Relaxed structures: amorphous Co59Fe30Nb11

A learned potential made each cell by melting and quenching, and DFT then relaxed it at 0 K.

A cell of the glass, with its volume free (Co59Fe30Nb11), relaxed in r2SCAN:
100
Lattice="10.6233 0 0 0 10.6233 0 0 0 10.6233" pbc="T T T"
Co 3.938 2.708 0.016
Co 1.271 8.683 0.032
Fe 5.944 4.217 0.17
Co 9.768 4.348 0.409
Co 6.199 1.787 0.518
Fe 5.534 9.794 0.511
Co 9.055 1.726 0.637
Co 7.8 5.669 0.719
Co 3.878 5.069 0.957
Nb 9.996 7.054 1.091
Co 3.197 9.131 1.332
Fe 2.152 6.773 1.357
Fe 7.709 10.49 1.503
Nb 0.984 0.343 1.584
Co 1.077 4.74 1.612
Co 4.031 0.822 1.715
Co 2.491 2.937 1.812
Co 4.492 7.228 1.76
Co 6.858 8.095 1.762
Co 9.665 9.372 2.078
Co 4.973 3.166 2.153
Nb 7.65 3.223 2.202
Co 5.958 5.365 2.235
Fe 10.436 2.739 2.265
Fe 1.264 8.568 2.681
Fe 9.596 5.035 2.842
Fe 6.097 0.994 2.864
Fe 5.088 9.22 3.011
Fe 7.954 6.621 3.098
Co 9.06 1.039 3.285
Nb 3.29 5.003 3.415
Co 0.986 6.375 3.455
Co 2.945 10.291 3.546
Co 1.699 1.738 3.555
Co 3.186 7.717 3.705
Fe 4 2.037 3.916
Fe 5.707 6.836 3.933
Co 9.781 7.834 3.856
Co 0.895 4.004 3.957
Nb 7.717 9.48 4.027
Nb 0.323 10.109 4.406
Co 9.125 3.311 4.521
Co 7.452 4.847 4.541
Co 5.258 4.095 4.616
Fe 5.217 0.063 4.916
Fe 7.164 1.865 4.924
Co 9.887 5.875 5.106
Co 0.263 1.872 5.293
Co 7.832 7.233 5.441
Co 3.994 6.452 5.516
Co 1.844 5.515 5.6
Co 1.026 7.71 5.572
Co 2.47 0.841 5.702
Co 2.486 3.194 5.674
Co 5.59 8.296 5.679
Nb 3.035 9.005 5.921
Fe 9.037 0.542 5.968
Fe 0.103 4.017 6.276
Co 6.143 5.919 6.277
Fe 9.588 8.472 6.349
Nb 4.709 2.01 6.491
Fe 7.249 9.668 6.474
Fe 6.72 3.639 6.718
Co 8.897 2.689 6.889
Co 4.162 4.555 6.885
Fe 8.549 5.199 7.036
Co 0.455 10.288 6.958
Fe 4.91 10.057 7.229
Co 0.09 6.336 7.398
Co 0.918 2.011 7.528
Co 2.693 6.645 7.51
Fe 7.02 1.181 7.595
Fe 4.901 7.344 7.795
Co 2.772 0.165 7.925
Fe 1.878 4.487 7.875
Fe 7.608 7.461 7.918
Fe 1.533 8.464 8.201
Co 8.734 9.815 8.237
Fe 3.07 2.511 8.449
Co 6.462 5.277 8.531
Co 9.54 1.337 8.672
Co 5.523 3.022 8.743
Co 10.315 4.035 8.652
Co 6.332 9.302 8.838
Co 10.029 8.13 9.023
Fe 4.138 4.991 9.128
Fe 4.975 0.816 9.227
Co 8.937 6.039 9.318
Fe 3.8 9.106 9.325
Co 0.877 10.59 9.27
Nb 8.024 3.279 9.432
Co 0.796 6.224 9.672
Co 7.506 0.462 9.822
Co 3.121 7 9.903
Co 2.136 4.433 10.189
Co 2.89 0.489 10.348
Nb 0.793 2.371 10.277
Nb 5.808 6.972 10.281
Co 7.992 8.486 10.396
Co 9.677 10.13 10.512

A cell of the glass, with its volume free (Co59Fe30Nb11), relaxed in r2SCAN:
100
Lattice="10.6361 0 0 0 10.6361 0 0 0 10.6361" pbc="T T T"
Nb 6.836 3.264 0.164
Fe 0.852 0.355 0.611
Co 6.532 5.804 0.713
Co 2.162 6.92 0.915
Co 10.627 7.902 0.852
Co 5.049 1.47 1.009
Co 0.018 5.496 1.007
Co 2.59 2.35 1.155
Co 9.068 9.425 1.203
Fe 4.382 3.8 1.334
Fe 7.211 0.505 1.353
Nb 6.637 8.248 1.389
Co 3.192 0.114 1.511
Fe 4.305 6.094 1.646
Fe 3.798 8.516 1.603
Co 0.335 2.981 1.671
Co 8.391 4.896 1.799
Fe 8.706 2.643 2.102
Co 2.11 5.032 2.31
Nb 1.404 9.189 2.416
Fe 9.743 0.476 2.641
Co 6.316 3.464 2.638
Co 8.749 7.022 2.645
Co 1.51 1.235 2.915
Co 0.7 6.857 2.944
Nb 5.301 10.043 3.013
Fe 6.311 5.764 3.16
Co 7.883 9.509 3.308
Nb 4.152 2.021 3.411
Fe 10.263 4.719 3.37
Co 4.141 4.622 3.675
Co 10.019 8.807 3.799
Fe 1.869 3.435 3.934
Nb 3.727 7.296 3.855
Nb 7.253 1.352 3.962
Fe 2.988 10.201 4.086
Co 6.342 7.923 4.22
Fe 10.234 2.246 4.264
Fe 8.043 3.811 4.251
Co 1.777 5.689 4.702
Co 0.679 10.522 4.654
Co 8.114 6.004 4.788
Co 5.802 3.339 5.1
Co 10.326 6.84 5.104
Co 9.012 0.023 5.253
Co 2.236 1.553 5.287
Fe 1.597 8.288 5.297
Co 4.795 0.742 5.422
Fe 5.754 5.819 5.507
Fe 8.403 8.239 5.463
Co 4.411 9.086 5.531
Co 6.736 9.98 5.585
Co 3.649 4.879 5.923
Co 8.613 2.273 6.13
Nb 9.914 4.475 6.148
Co 3.935 2.634 6.427
Co 1.543 3.592 6.362
Co 0.22 1.293 6.478
Co 3.402 7.182 6.517
Co 7.299 4.32 6.705
Co 6.06 7.956 6.669
Fe 10.454 9.432 6.694
Co 6.496 1.652 6.815
Fe 2.418 10.354 6.767
Fe 1.451 6.017 7.018
Co 7.728 6.481 7.271
Fe 9.988 7.173 7.523
Fe 8.759 0.479 7.843
Co 8.244 8.785 7.76
Co 2.194 1.975 7.91
Fe 5.07 6.069 7.87
Co 6.303 10.053 7.906
Co 4.428 0.828 7.951
Co 1.513 8.405 7.982
Fe 5.522 3.394 8.083
Co 10.262 2.608 8.203
Co 3.187 4.253 8.156
Nb 4.087 8.832 8.301
Fe 7.99 2.896 8.495
Co 9.262 5.044 8.497
Co 0.662 0.262 8.652
Co 0.897 4.469 8.73
Co 2.818 6.508 9.01
Co 6.927 5.166 9.086
Co 6.474 7.788 9.128
Fe 6.412 1.18 9.431
Co 10.094 9.137 9.449
Co 0.592 6.695 9.555
Fe 2.907 0.488 9.736
Co 4.021 2.617 9.774
Co 4.698 4.949 9.934
Fe 7.709 9.705 9.931
Co 1.134 2.404 10.023
Nb 8.608 6.926 10.197
Fe 4.575 7.316 10.305
Co 2.167 8.897 10.265
Nb 9.232 1.267 10.416
Co 9.5 3.824 10.444
Fe 5.09 9.938 10.546
Fe 2.366 4.575 10.609

A cell of the glass, with its volume free (Co59Fe30Nb11), relaxed in r2SCAN:
100
Lattice="10.6399 0 0 0 10.6399 0 0 0 10.6399" pbc="T T T"
Fe 10.602 3.711 0.217
Co 1.228 5.907 0.374
Co 3.904 9.783 0.512
Co 6.446 2.03 0.612
Co 8.527 9.099 0.724
Fe 4.766 7.674 0.85
Co 3.394 1.35 0.975
Co 0.137 8.12 0.959
Co 1.578 10.136 1.105
Fe 2.58 3.615 1.232
Co 9.693 5.879 1.15
Nb 5.445 4.147 1.336
Co 8.329 0.827 1.527
Co 7.5 5.709 1.748
Nb 0.543 1.802 1.839
Co 6.893 7.93 1.801
Nb 5.82 10.426 1.847
Co 2.927 6.017 2.046
Nb 8.583 3.347 2.075
Fe 10.054 10.02 2.32
Fe 0.658 4.511 2.399
Fe 3.256 8.434 2.441
Co 5.246 6.356 2.715
Co 9.248 7.714 2.794
Co 4.641 2.132 2.85
Co 0.861 6.887 2.911
Fe 3.241 0.202 3.095
Co 6.942 1.681 3.407
Co 1.301 9.143 3.383
Co 7.735 9.621 3.358
Co 3.946 4.511 3.548
Co 2.344 2.839 3.565
Co 9.285 1.168 3.663
Fe 6.709 4.474 3.744
Co 9.296 5.246 3.705
Co 5.351 8.541 3.78
Co 7.396 6.885 3.895
Co 1.078 0.768 4.133
Co 10.566 3.077 4.108
Co 3.259 6.983 4.3
Co 9.993 9.623 4.657
Nb 1.374 5.266 4.776
Co 5.44 2.901 4.934
Nb 5.507 0.108 5.043
Fe 8.307 3.1 4.975
Fe 9.782 7.112 5.085
Fe 3.255 9.316 5.086
Co 3.311 1.404 5.346
Nb 5.42 6.167 5.309
Co 1.294 8.05 5.379
Fe 8.176 0.21 5.464
Fe 3.512 3.881 5.812
Nb 7.439 8.463 5.773
Co 1.362 2.662 5.863
Fe 7.999 5.507 5.922
Co 10.008 1.507 6.074
Co 10.048 4.309 6.212
Fe 1.486 10.618 6.313
Co 4.992 8.37 6.398
Fe 6.983 1.848 6.478
Fe 3.011 6.65 6.633
Fe 6.109 4.049 6.872
Fe 10.183 9.126 6.887
Co 0.521 6.689 7.037
Fe 4.781 1.946 7.337
Co 1.568 4.531 7.281
Co 3.799 10.454 7.27
Fe 8.961 7.122 7.542
Co 8.458 3.357 7.717
Co 1.97 8.698 7.734
Co 6.417 10.264 7.687
Fe 2.454 2.049 7.888
Co 5.065 6.106 7.867
Fe 8.719 0.799 7.969
Co 3.747 4.254 8.039
Co 0.084 2.734 8.164
Fe 6.722 7.765 8.168
Co 0.329 0.282 8.338
Fe 7.468 5.473 8.378
Fe 2.077 6.404 8.784
Co 8.597 9.212 8.772
Co 6.776 2.146 8.859
Nb 4.25 8.386 8.867
Nb 10.13 5.257 8.97
Fe 0.14 8.221 9.265
Co 5.758 4.079 9.353
Fe 2.421 10.433 9.383
Co 1.867 4.005 9.515
Fe 5.051 0.48 9.572
Co 3.946 2.665 9.853
Co 7.54 0.259 10.059
Co 1.343 1.765 10.12
Co 9.084 2.141 10.096
Co 8.466 7.11 10.139
Co 6.358 8.959 10.206
Nb 3.808 5.553 10.343
Co 6.266 6.362 10.255
Co 7.941 4.29 10.414
Fe 10.168 10.592 10.476
Co 2.335 7.995 10.593
